Relaxed structures: Ba5GaSi2

One point defect at a time was put into Ba5GaSi2: Ba vacancy (13-fold site); Si interstitial. The perfect cell has 32 atoms. Its lattice was held, and the atoms relaxed.

Ba5GaSi2 (I4/mcm), relaxed in r2SCAN:
{"group": "I4/mcm", "cell": {"a": 8.51, "c": 17.185}, "sites": [["Ba", "4c", 0, 0, 0], ["Ba", "16l", 0.1808, 0.3192, 0.361], ["Ga", "4a", 0, 0, 0.25], ["Si", "8h", 0.1004, 0.3996, 0]]}

Ba5GaSi2 (I4/mcm), relaxed in PBEsol:
{"group": "I4/mcm", "cell": {"a": 8.331, "c": 16.84}, "sites": [["Ba", "4c", 0, 0, 0], ["Ba", "16l", 0.1798, 0.3202, 0.1409], ["Ga", "4a", 0, 0, 0.25], ["Si", "8h", 0.1017, 0.3983, 0.5]]}

A neutral Ba vacancy (13-fold site) in Ba5GaSi2 (I4/mcm), 32-atom cell, relaxed in r2SCAN:
31
Lattice="-4.2551 -4.2551 -8.5925 -4.2551 -4.2551 8.5925 -8.5103 8.5103 0" pbc="T T T"
Ba -5.661 -1.406 -6.3
Ba -11.223 1.542 -6.217
Ga -4.264 -4.216 -4.376
Ga -8.471 -0.009 -4.376
Ba -6.92 -2.664 -2.468
Ba -2.729 -1.71 -2.335
Ba -11.082 -1.411 -2.324
Ba -5.966 1.526 -2.335
Ba -14.176 1.684 -2.324
Ba -10.132 2.633 -2.092
Si -7.751 -5.158 -0.277
Si -9.413 -3.496 -0.277
Si -4.982 -0.727 -0.05
Si -3.305 0.95 -0.138
Si -13.641 -0.875 0.009
Si -7.627 3.425 0.029
Si -9.34 5.138 0.029
Si -11.952 0.814 0.095
Ba -4.857 -3.916 0.829
Ba -8.171 -0.602 0.829
Ba -2.579 -1.43 2.293
Ba -5.685 1.677 2.293
Ba -10.089 2.677 2.257
Ba -11.357 -1.625 2.405
Ba -14.39 1.409 2.405
Ga -8.609 0.109 4.337
Ga -12.656 4.156 4.337
Ba -5.857 -1.602 5.754
Ba -11.262 1.504 6.155
Ba -4.23 -4.206 8.299
Ba -8.461 0.025 8.299

A neutral Ba vacancy (13-fold site) in Ba5GaSi2 (I4/mcm), 32-atom cell, relaxed in PBEsol:
31
Lattice="-4.1653 -4.1653 -8.4202 -4.1653 -4.1653 8.4202 -8.3305 8.3305 0" pbc="T T T"
Ba -5.541 -1.376 -6.149
Ba -10.999 1.496 -6.072
Ga -4.174 -4.132 -4.267
Ga -8.297 -0.009 -4.267
Ba -6.779 -2.614 -2.426
Ba -2.675 -1.651 -2.318
Ba -10.868 -1.375 -2.296
Ba -5.816 1.491 -2.318
Ba -13.871 1.627 -2.296
Ba -9.923 2.573 -2.089
Si -7.575 -5.067 -0.262
Si -9.232 -3.41 -0.262
Si -4.872 -0.707 -0.055
Si -3.203 0.963 -0.128
Si -13.365 -0.869 0.015
Si -7.474 3.315 0.031
Si -9.181 5.022 0.031
Si -11.681 0.815 0.112
Ba -4.691 -3.861 0.76
Ba -8.026 -0.526 0.76
Ba -2.543 -1.385 2.285
Ba -5.55 1.623 2.285
Ba -9.86 2.636 2.274
Ba -11.111 -1.592 2.376
Ba -14.087 1.384 2.376
Ga -8.418 0.102 4.245
Ga -12.394 4.078 4.245
Ba -5.716 -1.551 5.625
Ba -11.059 1.437 5.994
Ba -8.303 0.038 8.129
Ba -12.458 4.193 8.129

A neutral Si interstitial in Ba5GaSi2 (I4/mcm), 32-atom cell, relaxed in r2SCAN:
33
Lattice="-4.2551 -4.2551 -8.5925 -4.2551 -4.2551 8.5925 -8.5103 8.5103 0" pbc="T T T"
Ba -11.006 1.76 -6.364
Ba -5.834 -1.576 -6.337
Ga -8.565 0.004 -4.286
Ga -12.762 4.202 -4.284
Ba -2.844 -1.676 -2.309
Ba -5.93 1.407 -2.31
Ba -10.044 2.722 -2.298
Ba -6.91 -2.658 -2.239
Ba -10.978 -1.412 -2.217
Ba -14.178 1.788 -2.217
Si -7.709 -5.149 -0.091
Si -9.404 -3.452 -0.092
Si -13.634 -0.869 -0.108
Si -3.357 0.896 -0.098
Si -5.078 -0.823 0.048
Si -7.578 3.488 -0.029
Si -9.276 5.188 -0.03
Si -11.96 0.807 0.181
Ba -8.653 0.299 0.631
Ba -12.462 4.115 0.632
Ba -6.967 -2.713 2.199
Ba -2.564 -1.333 2.318
Ba -5.592 1.691 2.312
Ba -11.253 -1.831 2.398
Ba -14.603 1.512 2.396
Si -11.451 1.322 2.455
Ba -9.25 3.512 2.981
Ga -4.243 -4.216 4.17
Ga -8.468 0.009 4.17
Ba -11.302 1.463 5.809
Ba -5.765 -1.508 5.948
Ba -8.537 0.041 8.135
Ba -12.724 4.229 8.133
